Relaxed structures from a DFT study of atomic O adsorbed on Mo(110) precovered with 10.7 O per nm²

They can include metastable forms and reference structures, such as a clean host or a free molecule. Learned potentials proposed many of the starting structures, and made any amorphous part.

A slab (Mo64O13), relaxed in rev-vdW-DF2 with the first 32 atoms held:
77
Lattice="10.9074 0 0 -3.6358 10.2836 0 0 0 20" pbc="T T F"
Mo 0 0 6
Mo 2.727 0 6
Mo 5.454 0 6
Mo 8.181 0 6
Mo -0.909 2.571 6
Mo 1.818 2.571 6
Mo 4.545 2.571 6
Mo 7.272 2.571 6
Mo -1.818 5.142 6
Mo 0.909 5.142 6
Mo 3.636 5.142 6
Mo 6.363 5.142 6
Mo -2.727 7.713 6
Mo 0 7.713 6
Mo 2.727 7.713 6
Mo 5.454 7.713 6
Mo 0.909 1.285 8.226
Mo 3.636 1.285 8.226
Mo 6.363 1.285 8.226
Mo 9.089 1.285 8.226
Mo 0 3.856 8.226
Mo 2.727 3.856 8.226
Mo 5.454 3.856 8.226
Mo 8.181 3.856 8.226
Mo -0.909 6.427 8.226
Mo 1.818 6.427 8.226
Mo 4.545 6.427 8.226
Mo 7.272 6.427 8.226
Mo -1.818 8.998 8.226
Mo 0.909 8.998 8.226
Mo 3.636 8.998 8.226
Mo 6.363 8.998 8.226
Mo 7.278 2.561 10.445
Mo 0.856 5.138 10.444
Mo 3.598 5.138 10.437
Mo 0.055 7.697 10.446
Mo 0.086 0.002 10.464
Mo 2.817 0.003 10.461
Mo -0.896 2.565 10.478
Mo 1.837 2.581 10.485
Mo 4.565 2.581 10.483
Mo 6.336 5.143 10.491
Mo 9.049 5.148 10.48
Mo -2.67 7.679 10.497
Mo 2.767 7.687 10.456
Mo 5.503 7.689 10.472
Mo 1.898 10.275 10.472
Mo 4.622 10.274 10.469
Mo 1.062 1.198 12.729
Mo 3.792 1.206 12.728
Mo 6.52 1.222 12.728
Mo 9.236 1.22 12.735
Mo 8.085 3.721 12.671
Mo -0.076 3.773 12.669
Mo 2.614 3.792 12.674
Mo 5.331 3.793 12.681
Mo 1.466 6.323 12.677
Mo 4.212 6.327 12.68
Mo -1.381 8.986 12.671
Mo 1.334 8.995 12.683
Mo 4.048 8.992 12.683
Mo 6.774 9.018 12.658
Mo -1.259 6.307 12.818
Mo 6.876 6.383 12.855
O 2.772 7.605 13.647
O 0.047 7.614 13.661
O 5.479 7.634 13.684
O -2.748 7.867 13.72
O 2.405 0.28 13.921
O 5.128 0.278 13.928
O 7.853 0.278 13.924
O 10.582 0.297 13.933
O 1.255 2.881 13.879
O 3.956 2.897 13.876
O 6.65 2.897 13.896
O 9.47 2.896 13.886
O 8.247 5.345 13.866

A slab (Mo64O13), relaxed in rev-vdW-DF2 with the first 32 atoms held:
77
Lattice="10.9074 0 0 -3.6358 10.2836 0 0 0 20" pbc="T T F"
Mo 0 0 6
Mo 2.727 0 6
Mo 5.454 0 6
Mo 8.181 0 6
Mo -0.909 2.571 6
Mo 1.818 2.571 6
Mo 4.545 2.571 6
Mo 7.272 2.571 6
Mo -1.818 5.142 6
Mo 0.909 5.142 6
Mo 3.636 5.142 6
Mo 6.363 5.142 6
Mo -2.727 7.713 6
Mo 0 7.713 6
Mo 2.727 7.713 6
Mo 5.454 7.713 6
Mo 0.909 1.285 8.226
Mo 3.636 1.285 8.226
Mo 6.363 1.285 8.226
Mo 9.089 1.285 8.226
Mo 0 3.856 8.226
Mo 2.727 3.856 8.226
Mo 5.454 3.856 8.226
Mo 8.181 3.856 8.226
Mo -0.909 6.427 8.226
Mo 1.818 6.427 8.226
Mo 4.545 6.427 8.226
Mo 7.272 6.427 8.226
Mo -1.818 8.998 8.226
Mo 0.909 8.998 8.226
Mo 3.636 8.998 8.226
Mo 6.363 8.998 8.226
Mo 2.752 7.696 10.432
Mo 4.571 10.273 10.447
Mo 4.575 2.549 10.463
Mo -0.891 2.561 10.476
Mo 1.85 2.551 10.488
Mo 7.283 2.561 10.491
Mo -1.809 5.132 10.487
Mo 0.93 5.123 10.464
Mo 3.661 5.129 10.459
Mo 6.385 5.126 10.457
Mo -2.698 7.691 10.474
Mo 0.045 7.69 10.501
Mo 5.47 7.701 10.47
Mo -3.612 10.269 10.479
Mo -0.864 10.258 10.484
Mo 1.862 10.256 10.461
Mo 2.776 3.736 12.647
Mo 4.592 6.401 12.562
Mo 3.791 1.136 12.739
Mo 1.026 1.199 12.727
Mo 6.474 1.256 12.657
Mo 9.199 1.271 12.714
Mo 0.064 3.766 12.733
Mo 5.454 3.839 12.74
Mo 8.248 3.835 12.733
Mo -0.834 6.312 12.73
Mo 1.91 6.26 12.716
Mo -1.701 8.92 12.725
Mo 1.04 8.891 12.67
Mo 3.719 8.99 12.729
Mo 6.477 9.007 12.651
Mo 7.289 6.439 12.75
O 2.441 7.891 13.846
O 2.383 0.263 13.903
O 7.755 0.302 13.882
O 10.495 0.316 13.89
O 1.42 2.848 13.884
O 4.093 2.804 13.865
O 6.789 2.87 13.865
O 9.56 2.893 13.925
O 0.526 5.394 13.912
O 5.802 5.534 13.867
O 8.62 5.494 13.914
O -0.34 8.002 13.857
O 7.727 8.07 13.892

A slab (Mo64O13), relaxed in rev-vdW-DF2 with the first 32 atoms held:
77
Lattice="10.9074 0 0 -3.6358 10.2836 0 0 0 20" pbc="T T F"
Mo 0 0 6
Mo 2.727 0 6
Mo 5.454 0 6
Mo 8.181 0 6
Mo -0.909 2.571 6
Mo 1.818 2.571 6
Mo 4.545 2.571 6
Mo 7.272 2.571 6
Mo -1.818 5.142 6
Mo 0.909 5.142 6
Mo 3.636 5.142 6
Mo 6.363 5.142 6
Mo -2.727 7.713 6
Mo 0 7.713 6
Mo 2.727 7.713 6
Mo 5.454 7.713 6
Mo 0.909 1.285 8.226
Mo 3.636 1.285 8.226
Mo 6.363 1.285 8.226
Mo 9.089 1.285 8.226
Mo 0 3.856 8.226
Mo 2.727 3.856 8.226
Mo 5.454 3.856 8.226
Mo 8.181 3.856 8.226
Mo -0.909 6.427 8.226
Mo 1.818 6.427 8.226
Mo 4.545 6.427 8.226
Mo 7.272 6.427 8.226
Mo -1.818 8.998 8.226
Mo 0.909 8.998 8.226
Mo 3.636 8.998 8.226
Mo 6.363 8.998 8.226
Mo 1.812 2.578 10.437
Mo 7.289 2.558 10.438
Mo 0.068 0.011 10.463
Mo 2.809 0.024 10.458
Mo 5.535 0.001 10.465
Mo 4.571 2.583 10.463
Mo 9.995 2.567 10.454
Mo 0.858 5.114 10.463
Mo 3.565 5.138 10.462
Mo 6.31 5.145 10.519
Mo 9.063 5.127 10.494
Mo -2.695 7.683 10.514
Mo 0.039 7.711 10.461
Mo 2.739 7.694 10.465
Mo 5.466 7.707 10.47
Mo 4.607 10.276 10.466
Mo 5.369 3.834 12.63
Mo 3.719 1.248 12.672
Mo 9.196 1.246 12.72
Mo 1.023 1.256 12.659
Mo 6.44 1.269 12.735
Mo 2.658 3.802 12.694
Mo 8.125 3.756 12.652
Mo 1.414 6.372 12.658
Mo 4.222 6.372 12.699
Mo -1.405 9.004 12.671
Mo 1.309 8.989 12.68
Mo 3.987 9.025 12.675
Mo 6.747 9.056 12.664
Mo -0.027 3.768 12.784
Mo -1.33 6.395 12.806
Mo 6.853 6.451 12.851
O -0.026 7.673 13.698
O 2.713 7.688 13.679
O 5.471 7.688 13.709
O -2.755 7.891 13.743
O 2.35 0.346 13.87
O 7.814 0.334 13.922
O 5.03 0.369 13.912
O 10.59 0.371 13.9
O 9.502 2.906 13.907
O 6.64 2.968 13.877
O 1.289 4.737 13.907
O 4.021 4.688 13.869
O 8.205 5.381 13.85

A slab (Mo64O13), relaxed in rev-vdW-DF2 with the first 32 atoms held:
77
Lattice="10.9074 0 0 -3.6358 10.2836 0 0 0 20" pbc="T T F"
Mo 0 0 6
Mo 2.727 0 6
Mo 5.454 0 6
Mo 8.181 0 6
Mo -0.909 2.571 6
Mo 1.818 2.571 6
Mo 4.545 2.571 6
Mo 7.272 2.571 6
Mo -1.818 5.142 6
Mo 0.909 5.142 6
Mo 3.636 5.142 6
Mo 6.363 5.142 6
Mo -2.727 7.713 6
Mo 0 7.713 6
Mo 2.727 7.713 6
Mo 5.454 7.713 6
Mo 0.909 1.285 8.226
Mo 3.636 1.285 8.226
Mo 6.363 1.285 8.226
Mo 9.089 1.285 8.226
Mo 0 3.856 8.226
Mo 2.727 3.856 8.226
Mo 5.454 3.856 8.226
Mo 8.181 3.856 8.226
Mo -0.909 6.427 8.226
Mo 1.818 6.427 8.226
Mo 4.545 6.427 8.226
Mo 7.272 6.427 8.226
Mo -1.818 8.998 8.226
Mo 0.909 8.998 8.226
Mo 3.636 8.998 8.226
Mo 6.363 8.998 8.226
Mo 6.369 5.128 10.448
Mo 9.054 5.167 10.445
Mo -2.71 7.71 10.447
Mo 2.723 0.014 10.458
Mo 8.151 0.011 10.462
Mo 1.777 2.602 10.492
Mo 4.531 2.57 10.457
Mo 7.241 2.564 10.469
Mo 9.947 2.606 10.489
Mo 0.857 5.18 10.489
Mo 3.632 5.156 10.477
Mo -0.005 7.745 10.471
Mo 2.705 7.737 10.462
Mo 5.466 7.704 10.487
Mo 1.822 10.281 10.476
Mo 7.258 10.282 10.478
Mo 4.537 6.42 12.586
Mo 6.369 9.004 12.587
Mo 3.572 1.336 12.712
Mo 6.269 1.288 12.72
Mo 9.064 1.274 12.747
Mo 0.849 1.403 12.651
Mo 7.997 3.761 12.662
Mo 2.595 3.876 12.651
Mo -0.235 4.022 12.745
Mo 7.303 6.397 12.704
Mo 1.818 6.458 12.749
Mo -0.886 6.633 12.663
Mo 0.877 9.089 12.72
Mo 5.28 3.835 12.768
Mo 3.656 8.985 12.75
Mo -1.851 9.178 12.77
O 9.047 5.17 13.729
O 5.87 5.444 13.836
O 7.741 8.069 13.826
O 7.699 2.234 13.905
O -0.455 2.288 13.867
O 2.231 2.281 13.864
O 4.943 2.275 13.936
O 1.322 4.811 13.866
O 3.289 7.292 13.886
O 0.457 7.428 13.904
O 2.327 9.926 13.921
O 5.133 9.892 13.885
O -0.492 10.014 13.935

A slab (Mo64O12), relaxed in rev-vdW-DF2 with the first 32 atoms held:
76
Lattice="10.9074 0 0 -3.6358 10.2836 0 0 0 20" pbc="T T F"
Mo 0 0 6
Mo 2.727 0 6
Mo 5.454 0 6
Mo 8.181 0 6
Mo -0.909 2.571 6
Mo 1.818 2.571 6
Mo 4.545 2.571 6
Mo 7.272 2.571 6
Mo -1.818 5.142 6
Mo 0.909 5.142 6
Mo 3.636 5.142 6
Mo 6.363 5.142 6
Mo -2.727 7.713 6
Mo 0 7.713 6
Mo 2.727 7.713 6
Mo 5.454 7.713 6
Mo 0.909 1.285 8.226
Mo 3.636 1.285 8.226
Mo 6.363 1.285 8.226
Mo 9.089 1.285 8.226
Mo 0 3.856 8.226
Mo 2.727 3.856 8.226
Mo 5.454 3.856 8.226
Mo 8.181 3.856 8.226
Mo -0.909 6.427 8.226
Mo 1.818 6.427 8.226
Mo 4.545 6.427 8.226
Mo 7.272 6.427 8.226
Mo -1.818 8.998 8.226
Mo 0.909 8.998 8.226
Mo 3.636 8.998 8.226
Mo 6.363 8.998 8.226
Mo 6.391 5.125 10.418
Mo 2.751 7.688 10.446
Mo -0.903 2.563 10.473
Mo 1.842 2.55 10.484
Mo 4.566 2.571 10.474
Mo 7.286 2.562 10.482
Mo -1.81 5.128 10.477
Mo 0.916 5.135 10.475
Mo 3.643 5.152 10.456
Mo -2.713 7.694 10.486
Mo 0.042 7.687 10.491
Mo 5.452 7.702 10.46
Mo -3.615 10.268 10.479
Mo -0.858 10.262 10.492
Mo 1.871 10.263 10.454
Mo 4.553 10.277 10.458
Mo 2.731 3.757 12.642
Mo 4.617 6.409 12.558
Mo 1.043 8.898 12.624
Mo 6.47 9.047 12.642
Mo 3.792 1.125 12.745
Mo 1.013 1.202 12.734
Mo 6.446 1.261 12.652
Mo 9.194 1.304 12.71
Mo 0.013 3.73 12.721
Mo 5.423 3.844 12.665
Mo -0.834 6.336 12.712
Mo 7.278 6.471 12.678
Mo -1.681 8.931 12.74
Mo 8.153 3.897 12.76
Mo 1.865 6.153 12.818
Mo 3.769 9.041 12.763
O 4.071 2.819 13.828
O 6.72 2.908 13.85
O 3.171 7.369 13.753
O 2.377 0.274 13.916
O 7.731 0.339 13.899
O 10.478 0.337 13.901
O 1.387 2.852 13.885
O 9.489 2.928 13.932
O 0.455 5.374 13.939
O 8.57 5.549 13.891
O -0.266 8.021 13.855
O 7.729 8.083 13.859
